Relaxed surfaces of ReZr3Ti5 (P1)

Miller indices refer to the conventional cell with roughly a = 5.6 Å, b = 5.6 Å, c = 5.6 Å, alpha = 94.6°, beta = 94.6°, gamma = 94.6°. A slab's termination, or an adsorbate's site, needn't be the most stable one. Unless it was free, the lattice is the bulk crystal's, which may come from another functional.

A (11-2) slab (5 Re, 25 Ti and 15 Zr atoms), relaxed in r2SCAN with the first 9 atoms held:
45
Lattice="8.076 0 0 -0.2069 8.6571 0 0 0 25.3648" pbc="T T F"
Ti 2.557 2.141 12.371
Ti 5.071 3.922 12.388
Zr 7.972 0.129 12.562
Ti 5.24 6.864 12.583
Zr 2.407 5.121 12.72
Re 7.778 6.027 12.701
Zr 7.892 3.244 12.836
Ti 5.146 1.166 12.994
Ti 2.544 8.095 12.976
Ti 2.809 4.925 7.597
Ti 5.036 6.567 7.6
Zr -0.033 2.598 7.683
Zr 2.349 7.814 7.812
Ti 5.512 0.735 7.95
Zr -0.123 5.859 8.019
Re 7.732 8.613 8.028
Ti 2.852 2.15 8.166
Ti 5.259 3.879 8.248
Ti 1.16 0.983 9.948
Ti 6.499 7.759 10.007
Ti 1.29 3.878 10.074
Zr 3.829 5.84 10.146
Zr 6.579 2.071 10.285
Re 3.858 3.038 10.277
Zr 3.927 0.216 10.369
Ti 6.73 5.068 10.526
Ti 1.033 6.818 10.512
Ti 6.516 5.145 14.82
Ti 0.902 6.921 14.861
Zr 3.783 3.141 15.012
Re 3.827 0.367 15.123
Ti 1.239 1.24 15.068
Zr 3.781 6.232 15.191
Zr 6.346 8.088 15.245
Ti 6.623 2.368 15.364
Ti 1.014 4.165 15.419
Ti 2.272 8.119 17.134
Ti 4.966 1.256 17.194
Re 7.739 3.375 17.348
Ti 5.2 4.232 17.314
Zr 7.711 6.054 17.402
Zr 2.259 2.477 17.568
Zr 7.831 0.719 17.659
Ti 2.6 5.42 17.687
Ti 4.755 7.027 17.792

A (31-1) slab (6 Re, 30 Ti and 18 Zr atoms), relaxed in r2SCAN with the first 25 atoms held:
54
Lattice="7.322 0 0 3.024 13.3078 0 0 0 25.2918" pbc="T T F"
Ti 7.276 7.521 10.702
Ti 4.544 8.947 10.718
Zr 8.809 10.292 10.802
Ti 5.95 11.67 10.765
Re 2.94 5.833 10.995
Zr 3.024 13.233 11.046
Zr 4.432 1.299 11.128
Ti 1.288 2.712 11.187
Ti 5.985 4.065 11.183
Ti 3.577 3.777 12.45
Ti 8.168 5.203 12.466
Zr 5.11 6.548 12.549
Ti 2.252 7.927 12.512
Re 6.564 2.09 12.743
Zr 6.648 9.49 12.793
Ti 2.286 0.321 12.931
Zr 3.757 10.863 12.876
Ti 7.935 12.276 12.934
Ti 7.2 0.034 14.197
Ti 4.469 1.46 14.213
Zr 1.411 2.804 14.297
Ti 5.875 4.183 14.26
Zr 2.949 5.746 14.541
Re 5.889 11.654 14.49
Zr 7.38 7.12 14.623
Zr 4.474 8.78 7.643
Zr 7.366 7.486 7.685
Ti 5.947 11.473 7.738
Ti 8.706 10.221 7.778
Re 10.314 13.249 7.931
Ti 8.258 12.604 9.039
Zr 2.14 0.72 9.076
Ti 3.661 11.236 9.079
Ti 6.633 2.035 9.203
Re 6.62 9.555 9.2
Zr 3.702 3.731 9.43
Zr 8.066 5.101 9.426
Ti 5.079 6.514 9.424
Ti 2.372 7.855 9.404
Ti 4.288 8.575 14.666
Ti 8.919 10.01 14.656
Ti 2.158 0.449 15.806
Ti 6.502 9.56 15.999
Ti 3.767 10.985 16.01
Zr 8.059 12.352 16.01
Zr 6.556 2.015 16.164
Re 2.22 7.941 16.174
Zr 3.783 3.475 16.276
Ti 7.835 4.855 16.33
Ti 5.259 6.116 16.349
Ti 8.844 9.93 17.516
Ti 2.799 5.953 17.642
Ti 7.484 7.278 17.627
Zr 4.339 8.61 17.722

A (110) slab (3 Re, 15 Ti and 9 Zr atoms), relaxed in r2SCAN with the first 9 atoms held:
27
Lattice="5.5451 0 0 -0.089 8.0755 0 0 0 25.6649" pbc="T T F"
Zr 1.928 4.316 11.303
Ti 2.614 7.145 11.685
Ti 4.813 5.524 11.829
Zr 0.02 0.311 12.238
Zr 2.954 1.736 12.896
Ti 0.104 3.138 13.355
Re 3.374 4.446 13.683
Ti 1.089 5.738 13.914
Ti 3.85 6.99 14.362
Zr 2.716 0.255 7.667
Ti 0.013 1.477 8.177
Ti 3.204 2.957 8.211
Zr 0.445 4.278 8.354
Zr 3.563 5.718 9.151
Ti 0.802 7.015 9.562
Re 4.118 0.322 9.907
Ti 1.787 1.543 10.163
Ti 4.603 2.909 10.592
Zr 1.234 0.321 15.071
Ti 1.951 3.229 15.476
Ti 4.253 1.658 15.558
Zr 4.825 4.49 16.076
Zr 2.212 5.967 16.727
Ti 4.803 7.395 17.089
Re 2.71 0.68 17.272
Ti 0.492 1.911 17.564
Ti 3.168 2.986 17.911
